Relaxed structures from a DFT study of As on Si's site next to F on C's site in SiC (P63mc)

They can include metastable forms and reference structures, such as a clean host or a free molecule. Learned potentials proposed many of the starting structures, and made any amorphous part.

A periodic cell (AsC199FSi199, charge +1, net moment 1 μB), relaxed in HSE06:
400
Lattice="15.3642 0 0 -7.6821 13.3058 0 0 0 20.1129" pbc="T T T"
Si 6.145 5.32 -0.002
Si -1.538 7.982 -0.001
Si 1.535 7.98 -0.002
Si 10.755 7.981 -0.002
C 13.824 2.647 1.888
C 1.544 2.66 1.873
C 4.61 2.659 1.883
C 7.678 2.659 1.882
C 10.739 2.661 1.862
C -0.003 5.315 1.893
C 3.071 5.318 1.887
C 6.145 5.319 1.885
C 9.217 5.319 1.885
C 12.291 5.316 1.891
C -1.538 7.979 1.887
C 1.533 7.976 1.886
C 4.608 7.978 1.885
C 7.682 7.979 1.885
C 10.755 7.978 1.886
C -3.073 10.641 1.884
C -0.002 10.641 1.884
C 3.069 10.634 1.88
C 6.144 10.637 1.881
C 9.219 10.637 1.882
C -4.609 13.302 1.882
C -1.538 13.303 1.883
C 1.532 13.301 1.88
C 4.602 13.285 1.862
C 7.684 13.29 1.871
Si 12.254 1.749 2.452
Si 0.024 1.754 2.469
Si 3.079 1.769 2.508
Si 6.145 1.771 2.511
Si 9.21 1.769 2.506
Si -1.539 4.432 2.502
Si 1.539 4.431 2.512
Si 4.61 4.432 2.514
Si 7.68 4.432 2.513
Si 10.75 4.43 2.509
Si -3.074 7.094 2.516
Si -0.003 7.094 2.515
Si 3.072 7.093 2.514
Si 6.145 7.093 2.513
Si 9.218 7.093 2.513
Si -4.608 9.752 2.511
Si -1.538 9.755 2.513
Si 1.531 9.751 2.51
Si 4.606 9.751 2.51
Si 7.682 9.751 2.51
Si -6.14 12.408 2.503
Si -3.072 12.415 2.511
Si -0.004 12.414 2.51
Si 3.062 12.405 2.5
Si 6.143 12.409 2.498
C 12.244 1.737 4.328
C 0.027 1.749 4.366
C 3.076 1.77 4.403
C 6.145 1.772 4.403
C 9.215 1.77 4.402
C -1.539 4.401 4.443
C 1.536 4.431 4.41
C 4.609 4.433 4.407
C 7.682 4.433 4.406
C 10.755 4.429 4.406
C -3.07 7.086 4.409
C -0.006 7.087 4.409
C 3.071 7.093 4.407
C 6.146 7.094 4.406
C 9.22 7.093 4.406
C 1.529 9.748 4.402
C -4.606 9.751 4.403
C -1.538 9.754 4.406
C 4.606 9.752 4.404
C 7.683 9.753 4.404
C -6.139 12.407 4.398
C -3.073 12.416 4.404
C -0.003 12.415 4.404
C 3.058 12.4 4.394
C 6.142 12.41 4.397
Si 13.81 2.584 4.735
Si 1.55 2.661 5.018
Si 4.615 2.661 5.028
Si 7.679 2.66 5.026
Si 10.746 2.658 5.017
Si 0.01 5.321 5.033
Si 3.078 5.322 5.031
Si 6.147 5.321 5.028
Si 9.216 5.321 5.029
Si 12.279 5.318 5.04
Si -1.539 7.983 5.03
Si 1.535 7.979 5.029
Si 4.609 7.978 5.028
Si 7.683 7.978 5.027
Si 10.754 7.98 5.029
Si -3.073 10.643 5.026
Si -0.003 10.642 5.026
Si 3.064 10.629 5.022
Si 6.144 10.632 5.023
Si 9.223 10.634 5.022
Si -4.605 13.302 5.024
Si -1.537 13.304 5.026
Si 1.53 13.301 5.023
Si 4.587 13.27 4.999
Si 7.691 13.277 5.003
F 13.672 1.962 6.385
C 3.075 0.001 6.911
C 6.146 0.001 6.912
C 9.217 0 6.91
C 1.596 2.655 6.909
C 4.624 2.664 6.914
C 7.68 2.662 6.912
C 10.746 2.654 6.907
C 3.079 5.328 6.918
C 6.149 5.323 6.915
C 9.221 5.324 6.915
C -3.083 5.374 6.918
C 0.027 5.404 6.92
C -4.615 8 6.914
C -1.537 8 6.916
C 1.542 7.997 6.915
C 4.61 7.982 6.914
C 7.684 7.982 6.914
C -6.139 10.64 6.909
C -0.002 10.649 6.913
C 3.059 10.628 6.909
C 6.145 10.636 6.912
C -3.073 10.65 6.913
C 4.571 13.241 6.903
C -7.663 13.279 6.901
Si 1.551 0.884 7.549
Si 4.615 0.891 7.543
Si 7.68 0.889 7.542
Si 10.746 0.883 7.547
Si 9.212 3.549 7.544
Si 6.153 3.551 7.545
Si 4.617 6.211 7.546
Si 7.684 6.21 7.544
Si -3.076 8.882 7.546
Si 0.003 8.88 7.546
Si 3.073 8.867 7.545
Si 6.148 8.862 7.544
Si 9.217 8.872 7.544
Si -4.605 11.533 7.543
Si -1.537 11.536 7.543
Si 1.532 11.531 7.543
Si 4.586 11.483 7.545
Si 7.695 11.499 7.544
Si 13.811 0.647 7.551
As -0.049 3.565 7.562
Si 3.101 3.558 7.551
Si 12.159 3.662 7.63
Si -1.541 6.243 7.557
Si 1.563 6.239 7.558
Si 10.741 6.236 7.551
C 1.538 0.9 9.435
C 4.611 0.892 9.434
C 7.682 0.891 9.434
C 10.752 0.897 9.435
C 13.825 0.912 9.387
C 3.083 3.556 9.439
C 6.149 3.553 9.436
C 9.217 3.553 9.435
C -1.535 6.217 9.445
C 1.547 6.224 9.444
C 4.614 6.214 9.437
C 7.684 6.214 9.436
C 10.752 6.224 9.44
C -3.073 8.878 9.437
C 0.002 8.877 9.438
C 3.077 8.877 9.437
C 6.147 8.874 9.435
C 9.217 8.879 9.436
C -4.61 11.538 9.434
C -1.536 11.537 9.435
C 1.538 11.536 9.434
C 4.609 11.535 9.434
C 7.681 11.539 9.432
C 0.031 3.583 9.517
C 12.27 3.576 9.487
Si 0.011 0.008 10.052
Si 3.078 0.005 10.058
Si 6.147 0.004 10.057
Si 9.214 0.004 10.058
Si 12.277 0.006 10.053
Si -1.542 2.686 10.059
Si 1.563 2.671 10.081
Si 4.617 2.665 10.061
Si 7.682 2.664 10.059
Si 10.739 2.669 10.079
Si 3.08 5.33 10.065
Si 6.149 5.326 10.06
Si 9.219 5.328 10.06
Si -3.081 5.351 10.084
Si 0.013 5.36 10.088
Si -4.611 7.996 10.063
Si -1.536 7.996 10.063
Si 1.541 7.997 10.065
Si 4.612 7.988 10.06
Si 7.683 7.987 10.059
Si -6.144 10.65 10.059
Si 3.071 10.648 10.061
Si 6.146 10.646 10.059
Si -3.072 10.651 10.059
Si 0 10.651 10.059
C -0.004 0.009 11.933
C 3.073 0.005 11.942
C 6.146 0.004 11.942
C 9.219 0.004 11.942
C 12.296 0.008 11.934
C -1.536 2.664 11.94
C 4.612 2.665 11.945
C 7.683 2.664 11.944
C 3.075 5.327 11.947
C 6.147 5.326 11.944
C 9.219 5.326 11.945
C -4.609 7.991 11.947
C -1.536 7.992 11.948
C 1.538 7.991 11.948
C 4.611 7.988 11.944
C 7.683 7.987 11.943
C 0 10.65 11.943
C 3.074 10.65 11.943
C 6.146 10.649 11.941
C -6.146 10.651 11.942
C -3.073 10.65 11.943
C 1.544 2.665 11.956
C 10.751 2.663 11.956
C -3.072 5.336 11.96
C 0.002 5.338 11.962
Si 0.002 1.78 12.574
Si 3.079 1.777 12.58
Si 6.147 1.777 12.574
Si 9.215 1.776 12.579
Si 12.29 1.779 12.575
Si -1.536 4.444 12.578
Si 1.54 4.443 12.581
Si 4.612 4.439 12.575
Si 7.683 4.439 12.574
Si 10.754 4.442 12.579
Si -3.073 7.109 12.583
Si 0.001 7.11 12.585
Si 3.074 7.102 12.576
Si 6.147 7.1 12.573
Si 9.219 7.101 12.574
Si -4.609 9.764 12.574
Si -1.536 9.765 12.575
Si 1.536 9.764 12.575
Si 4.61 9.761 12.572
Si 7.683 9.76 12.572
Si -6.145 12.424 12.569
Si -3.072 12.423 12.573
Si 0 12.423 12.573
Si 3.073 12.423 12.569
Si 6.146 12.422 12.569
C 0 1.777 14.463
C 3.075 1.776 14.467
C 6.146 1.776 14.464
C 9.217 1.775 14.467
C 12.292 1.776 14.463
C -1.536 4.437 14.466
C 1.537 4.439 14.469
C 4.61 4.437 14.465
C 7.682 4.437 14.464
C 10.755 4.438 14.467
C -3.073 7.102 14.47
C 0 7.102 14.472
C 3.073 7.099 14.466
C 6.146 7.099 14.464
C 9.219 7.099 14.464
C -4.61 9.761 14.464
C -1.537 9.761 14.465
C 1.536 9.761 14.465
C 4.609 9.76 14.462
C 7.682 9.76 14.462
C -6.147 12.422 14.459
C -3.073 12.421 14.463
C 0 12.421 14.463
C 3.074 12.422 14.46
C 6.146 12.421 14.458
Si 0 0.002 15.082
Si 3.073 0.001 15.084
Si 6.146 0.002 15.084
Si 9.218 0.001 15.084
Si 12.292 0.001 15.082
Si -1.536 2.663 15.085
Si 1.538 2.663 15.086
Si 4.611 2.663 15.086
Si 7.681 2.663 15.085
Si 10.754 2.663 15.084
Si -3.073 5.326 15.087
Si 0 5.326 15.088
Si 3.074 5.325 15.087
Si 6.146 5.324 15.086
Si 9.218 5.325 15.086
Si -4.61 7.987 15.088
Si -1.537 7.989 15.091
Si 1.537 7.987 15.088
Si 4.61 7.985 15.085
Si 7.682 7.985 15.084
Si -6.146 10.647 15.083
Si -3.073 10.647 15.086
Si 0 10.647 15.086
Si 3.073 10.647 15.083
Si 6.146 10.646 15.081
C 0 -0.001 16.968
C 3.072 -0.001 16.969
C 6.145 0 16.97
C -1.537 2.661 16.97
C 1.536 2.661 16.971
C 4.609 2.661 16.971
C 7.68 2.661 16.969
C 10.754 2.661 16.969
C -3.073 5.323 16.972
C -0.001 5.323 16.973
C 3.073 5.323 16.972
C 6.145 5.323 16.971
C 9.218 5.324 16.97
C -4.61 7.984 16.973
C -1.537 7.984 16.975
C 1.536 7.983 16.973
C 4.609 7.983 16.97
C 7.682 7.984 16.97
C -6.146 10.644 16.968
C -3.073 10.645 16.971
C -0.001 10.644 16.971
C 3.072 10.644 16.968
C 6.146 10.643 16.966
C 1.535 13.304 16.968
C 4.609 13.304 16.967
Si 1.537 0.886 17.595
Si 4.609 0.887 17.597
Si 7.681 0.887 17.596
Si 10.753 0.886 17.593
Si 13.827 0.886 17.593
Si 0 3.548 17.597
Si 3.074 3.549 17.596
Si 6.145 3.549 17.598
Si 9.215 3.549 17.594
Si 12.291 3.548 17.596
Si -1.537 6.21 17.6
Si 1.536 6.209 17.6
Si 4.609 6.209 17.599
Si 7.681 6.21 17.599
Si 10.754 6.209 17.599
Si -3.074 8.871 17.6
Si 0 8.871 17.6
Si 3.073 8.869 17.598
Si 6.145 8.869 17.597
Si 9.218 8.87 17.598
Si -4.61 11.531 17.597
Si -1.537 11.531 17.598
Si 1.535 11.53 17.597
Si 4.608 11.528 17.592
Si 7.682 11.529 17.593
C 1.536 0.884 19.487
C 4.609 0.885 19.489
C 7.68 0.885 19.488
C 10.752 0.884 19.484
C 13.826 0.882 19.487
C -0.001 3.545 19.491
C 3.074 3.547 19.487
C 6.144 3.547 19.49
C 9.213 3.549 19.483
C 12.29 3.545 19.489
C -1.537 6.207 19.494
C 1.534 6.205 19.494
C 4.608 6.207 19.491
C 7.681 6.207 19.491
C 10.755 6.206 19.493
C -3.074 8.868 19.492
C -0.001 8.868 19.492
C 3.071 8.865 19.49
C 6.145 8.866 19.489
C 9.218 8.867 19.49
C -4.61 11.529 19.49
C -1.537 11.53 19.49
C 1.535 11.528 19.489
C 4.608 11.523 19.482
C 7.681 11.525 19.485
Si 1.541 2.66 20.1
Si 4.61 2.659 20.109
Si 7.679 2.659 20.107
Si 10.745 2.661 20.094
Si 13.826 2.657 20.1
Si -0.002 5.319 20.111
Si 3.073 5.32 20.111
Si 9.216 5.32 20.109
Si 12.291 5.319 20.11
Si 4.608 7.98 20.11
Si 7.681 7.98 20.11
Si -3.073 10.643 20.11
Si -0.002 10.642 20.11
Si 3.07 10.638 20.106
Si 6.144 10.638 20.105
Si 9.219 10.64 20.107
Si -4.609 13.303 20.107
Si -1.538 13.304 20.109
Si 1.533 13.303 20.105
Si 4.605 13.294 20.092
Si 7.683 13.297 20.097

A periodic cell (AsC199FSi199), relaxed in HSE06:
400
Lattice="15.3642 0 0 -7.6821 13.3058 0 0 0 20.1129" pbc="T T T"
Si -4.609 7.98 0.003
Si -1.538 7.98 0.001
Si 7.683 7.981 0
Si -3.074 10.641 0.002
Si -0.002 10.641 -0.001
Si 9.219 10.64 -0.001
Si -1.539 13.303 -0.002
C 1.562 2.668 1.841
C 10.728 2.664 1.84
C 4.6 13.279 1.842
C 7.686 13.281 1.843
C 13.828 2.649 1.872
C 4.613 2.661 1.88
C 7.676 2.659 1.879
C 0.009 5.324 1.868
C 3.078 5.323 1.88
C 6.147 5.321 1.884
C 9.217 5.319 1.882
C 12.286 5.318 1.87
C -1.539 7.975 1.889
C 1.537 7.98 1.884
C 4.611 7.982 1.884
C 7.683 7.981 1.886
C 10.757 7.975 1.891
C -3.076 10.639 1.888
C -0.005 10.638 1.885
C 3.069 10.636 1.879
C 6.145 10.641 1.879
C 9.219 10.638 1.886
C -4.612 13.301 1.884
C -1.541 13.301 1.884
C 1.529 13.3 1.877
Si 0.053 1.744 2.414
Si 12.237 1.743 2.416
Si 3.082 1.771 2.504
Si 6.144 1.77 2.512
Si 9.207 1.768 2.503
Si 1.544 4.434 2.498
Si 4.613 4.434 2.513
Si 7.682 4.432 2.513
Si 10.752 4.427 2.503
Si -1.532 4.456 2.462
Si -3.074 7.085 2.523
Si 0.002 7.096 2.512
Si 3.076 7.096 2.513
Si 6.147 7.095 2.515
Si 9.218 7.091 2.517
Si -4.611 9.749 2.52
Si -1.54 9.75 2.518
Si 1.533 9.753 2.513
Si 4.608 9.756 2.512
Si 7.681 9.755 2.515
Si -6.148 12.411 2.513
Si -3.077 12.413 2.516
Si -0.007 12.412 2.512
Si 3.062 12.408 2.502
Si 6.143 12.417 2.496
C 0.068 1.748 4.265
C 12.226 1.743 4.266
C 3.08 1.774 4.4
C 6.143 1.769 4.403
C 9.207 1.765 4.396
C -1.52 4.42 4.365
C 1.547 4.437 4.394
C 4.614 4.435 4.405
C 7.684 4.43 4.405
C 10.756 4.421 4.397
C -3.068 7.059 4.422
C 0.002 7.088 4.406
C 3.077 7.098 4.405
C 6.147 7.096 4.406
C 9.218 7.089 4.408
C -4.613 9.744 4.413
C -1.544 9.744 4.41
C 1.531 9.753 4.404
C 4.608 9.761 4.404
C 7.678 9.758 4.406
C -6.158 12.418 4.412
C -3.083 12.412 4.408
C -0.012 12.41 4.403
C 3.059 12.411 4.393
C 6.139 12.429 4.391
Si 13.831 2.596 4.533
Si 3.063 -0.001 5.029
Si 15.35 0.017 5.03
Si 1.545 2.665 4.998
Si 4.614 2.661 5.028
Si 7.677 2.655 5.028
Si 10.744 2.651 5.013
Si 0.017 5.316 5.019
Si 3.084 5.327 5.028
Si 6.151 5.323 5.028
Si 9.222 5.314 5.028
Si 12.3 5.268 5.05
Si -1.54 7.967 5.035
Si 1.54 7.983 5.03
Si 4.613 7.988 5.028
Si 7.684 7.984 5.028
Si 10.759 7.964 5.035
Si -3.08 10.636 5.031
Si -0.008 10.636 5.028
Si 3.067 10.643 5.026
Si 9.213 10.643 5.033
Si 6.143 10.654 5.026
Si -1.546 13.3 5.027
Si 1.523 13.298 5.024
Si 4.591 13.303 5.003
F 13.832 2.16 6.09
C 3.052 0.008 6.916
C 12.245 -0.001 6.892
C 15.283 0.102 6.935
C 10.705 2.635 6.898
C 1.596 2.67 6.9
C 4.62 2.666 6.913
C 7.668 2.656 6.913
C 12.35 5.182 6.941
C 3.092 5.336 6.915
C 6.157 5.327 6.914
C 9.228 5.311 6.914
C 0.051 5.402 6.911
C -1.541 7.965 6.92
C 1.552 8.005 6.915
C 4.618 7.996 6.914
C 7.686 7.988 6.913
C 10.767 7.952 6.92
C -3.084 10.639 6.917
C -0.013 10.634 6.914
C 3.067 10.651 6.912
C 6.141 10.665 6.911
C 9.203 10.662 6.918
C -1.555 13.301 6.913
C 1.503 13.291 6.91
Si 1.508 0.901 7.548
Si 4.597 0.891 7.543
Si 7.663 0.883 7.541
Si 10.716 0.875 7.534
Si 9.209 3.536 7.537
Si 3.099 3.563 7.545
Si 6.15 3.55 7.543
Si 10.792 6.148 7.549
Si 4.626 6.221 7.543
Si 7.696 6.212 7.543
Si -3.074 8.861 7.545
Si -0.002 8.863 7.545
Si 3.081 8.886 7.543
Si 6.154 8.887 7.541
Si 9.222 8.87 7.544
Si -4.619 11.537 7.543
Si -1.547 11.527 7.543
Si 1.523 11.525 7.541
Si 4.599 11.548 7.535
Si 7.655 11.592 7.543
Si 13.627 1.031 7.642
As -0.025 3.567 7.597
Si -1.535 6.186 7.556
Si 1.574 6.243 7.552
Si 12.286 3.316 7.695
C 1.532 0.905 9.444
C 4.606 0.892 9.435
C 7.676 0.887 9.434
C 10.749 0.891 9.436
C 9.216 3.545 9.436
C 3.084 3.557 9.438
C 6.149 3.553 9.436
C 1.55 6.225 9.443
C 4.618 6.218 9.436
C 7.689 6.213 9.435
C 10.762 6.206 9.44
C -3.071 8.87 9.437
C 0.001 8.871 9.438
C 3.079 8.881 9.436
C 6.151 8.882 9.433
C 9.222 8.876 9.434
C -4.611 11.538 9.435
C -1.54 11.532 9.435
C 1.532 11.533 9.434
C 4.607 11.545 9.433
C 7.68 11.548 9.437
C 13.824 0.895 9.508
C 12.269 3.56 9.546
C -1.53 6.203 9.45
C 0.042 3.583 9.556
Si 0 0.009 10.073
Si 3.069 0.007 10.057
Si 6.142 0.001 10.055
Si 9.214 0.002 10.056
Si 12.282 0.007 10.078
Si -1.541 2.672 10.117
Si 1.567 2.669 10.095
Si 4.616 2.665 10.058
Si 7.682 2.662 10.057
Si 10.739 2.659 10.093
Si -3.076 5.33 10.09
Si 3.082 5.331 10.061
Si 6.152 5.327 10.056
Si 9.223 5.32 10.056
Si 0.02 5.357 10.1
Si -4.608 7.983 10.054
Si -1.535 7.984 10.061
Si 1.544 7.997 10.061
Si 4.615 7.993 10.055
Si 7.686 7.989 10.054
Si -3.075 10.646 10.055
Si -0.003 10.647 10.056
Si -6.149 10.652 10.052
Si 3.074 10.655 10.055
Si 6.145 10.658 10.053
C 3.074 0.003 11.945
C 6.144 0.001 11.942
C 9.215 0.001 11.945
C 4.613 2.664 11.945
C 7.682 2.662 11.944
C 3.078 5.328 11.947
C 6.149 5.326 11.942
C 9.221 5.323 11.944
C -4.608 7.986 11.942
C -1.535 7.989 11.948
C 1.54 7.992 11.947
C 4.613 7.989 11.941
C 7.684 7.987 11.94
C -6.146 10.649 11.94
C -3.074 10.647 11.942
C -0.001 10.647 11.943
C 3.073 10.651 11.943
C 6.146 10.652 11.941
C 0.007 0.005 11.959
C 12.285 0.004 11.96
C -1.528 2.671 11.989
C 1.551 2.663 11.971
C 10.746 2.658 11.971
C -3.069 5.335 11.971
C 0.006 5.341 11.975
Si 0.009 1.777 12.592
Si 3.082 1.774 12.584
Si 6.147 1.775 12.571
Si 9.213 1.772 12.583
Si 12.291 1.778 12.589
Si -1.532 4.448 12.595
Si 1.544 4.442 12.584
Si 4.614 4.438 12.572
Si 7.684 4.437 12.571
Si 10.756 4.439 12.581
Si -3.072 7.105 12.583
Si 0.003 7.111 12.587
Si 3.077 7.103 12.572
Si 6.148 7.1 12.569
Si 9.22 7.099 12.569
Si -4.61 9.76 12.569
Si -1.537 9.762 12.572
Si 1.538 9.764 12.572
Si 4.61 9.764 12.569
Si 7.683 9.762 12.568
Si -6.143 12.421 12.576
Si -3.073 12.42 12.57
Si -0.002 12.42 12.571
Si 3.069 12.422 12.578
Si 6.147 12.424 12.575
C 0.005 1.775 14.477
C 3.079 1.773 14.471
C 6.147 1.774 14.462
C 9.215 1.773 14.471
C 12.291 1.776 14.476
C -1.534 4.442 14.48
C 1.54 4.439 14.472
C 4.612 4.437 14.463
C 7.683 4.436 14.463
C 10.755 4.438 14.471
C -3.072 7.103 14.472
C 0.001 7.105 14.474
C 3.074 7.1 14.463
C 6.147 7.099 14.462
C 9.22 7.099 14.462
C -4.609 9.759 14.461
C -1.537 9.76 14.464
C 1.536 9.761 14.463
C 4.609 9.76 14.461
C 7.683 9.759 14.46
C -6.142 12.418 14.467
C -3.072 12.418 14.463
C -0.002 12.419 14.463
C 3.07 12.42 14.467
C 6.147 12.42 14.466
Si 0.003 -0.001 15.085
Si 6.145 0 15.083
Si 9.215 -0.001 15.086
Si 12.291 0 15.085
Si -1.534 2.664 15.088
Si 1.542 2.663 15.088
Si 4.614 2.662 15.084
Si 7.68 2.661 15.084
Si 10.753 2.662 15.086
Si -3.073 5.328 15.089
Si 0.004 5.329 15.09
Si 3.077 5.327 15.084
Si 6.148 5.324 15.082
Si 9.218 5.325 15.083
Si -4.61 7.987 15.086
Si -1.536 7.989 15.09
Si 1.539 7.989 15.087
Si 4.611 7.986 15.082
Si 7.684 7.986 15.082
Si -6.144 10.644 15.082
Si -3.073 10.645 15.084
Si -0.001 10.646 15.084
Si 3.072 10.646 15.083
Si 6.147 10.645 15.08
Si -4.606 13.304 15.086
C -1.535 2.661 16.971
C 1.541 2.662 16.971
C 4.613 2.661 16.968
C 7.679 2.661 16.968
C 10.752 2.661 16.97
C -3.074 5.324 16.973
C 0.003 5.325 16.973
C 3.077 5.326 16.968
C 6.147 5.323 16.969
C 9.217 5.325 16.968
C -4.61 7.984 16.972
C -1.536 7.985 16.975
C 1.538 7.985 16.972
C 4.611 7.984 16.968
C 7.683 7.984 16.969
C -6.144 10.642 16.968
C -3.073 10.643 16.971
C -0.001 10.644 16.971
C 3.071 10.642 16.967
C 6.146 10.641 16.964
C -7.681 13.302 16.969
C -4.607 13.303 16.97
C -1.537 13.304 16.97
C 1.533 13.303 16.969
C 4.608 13.303 16.968
Si 1.54 0.885 17.591
Si 4.61 0.887 17.598
Si 7.68 0.886 17.597
Si 10.752 0.884 17.59
Si 13.828 0.885 17.589
Si 0.002 3.549 17.592
Si 6.146 3.549 17.597
Si 12.29 3.548 17.592
Si 3.079 3.551 17.591
Si 9.213 3.55 17.59
Si -1.536 6.211 17.598
Si 1.541 6.211 17.596
Si 4.612 6.211 17.597
Si 7.682 6.21 17.597
Si 10.753 6.21 17.597
Si -3.074 8.87 17.601
Si 0 8.87 17.601
Si 3.074 8.87 17.598
Si 6.147 8.869 17.596
Si 9.219 8.869 17.6
Si -4.609 11.53 17.599
Si -1.537 11.53 17.599
Si 1.535 11.529 17.597
Si 4.609 11.525 17.589
Si 7.683 11.525 17.59
C 1.539 0.884 19.479
C 4.608 0.886 19.49
C 7.679 0.885 19.488
C 10.75 0.882 19.478
C 13.827 0.88 19.478
C 0.002 3.547 19.482
C 6.146 3.549 19.488
C 12.289 3.546 19.481
C 3.083 3.553 19.476
C 9.209 3.551 19.476
C -1.536 6.208 19.488
C 1.541 6.209 19.486
C 4.612 6.21 19.488
C 7.682 6.209 19.489
C 10.752 6.208 19.488
C -3.074 8.868 19.494
C -0.001 8.867 19.493
C 3.073 8.866 19.489
C 6.147 8.866 19.488
C 9.22 8.866 19.493
C -4.61 11.528 19.491
C -1.538 11.529 19.491
C 1.534 11.527 19.489
C 4.608 11.519 19.476
C 7.683 11.519 19.478
Si 1.551 2.664 20.081
Si 4.612 2.661 20.107
Si 7.679 2.66 20.107
Si 10.74 2.662 20.082
Si 13.827 2.657 20.088
Si 0.005 5.324 20.097
Si 3.078 5.323 20.106
Si 6.147 5.322 20.111
Si 9.216 5.321 20.108
Si 12.288 5.321 20.099
Si 1.537 7.982 20.111
Si 4.611 7.982 20.111
Si 3.071 10.639 20.107
Si 6.146 10.639 20.105
Si -4.61 13.302 20.109
Si 1.532 13.302 20.105
Si 4.605 13.29 20.082
Si 7.684 13.29 20.082
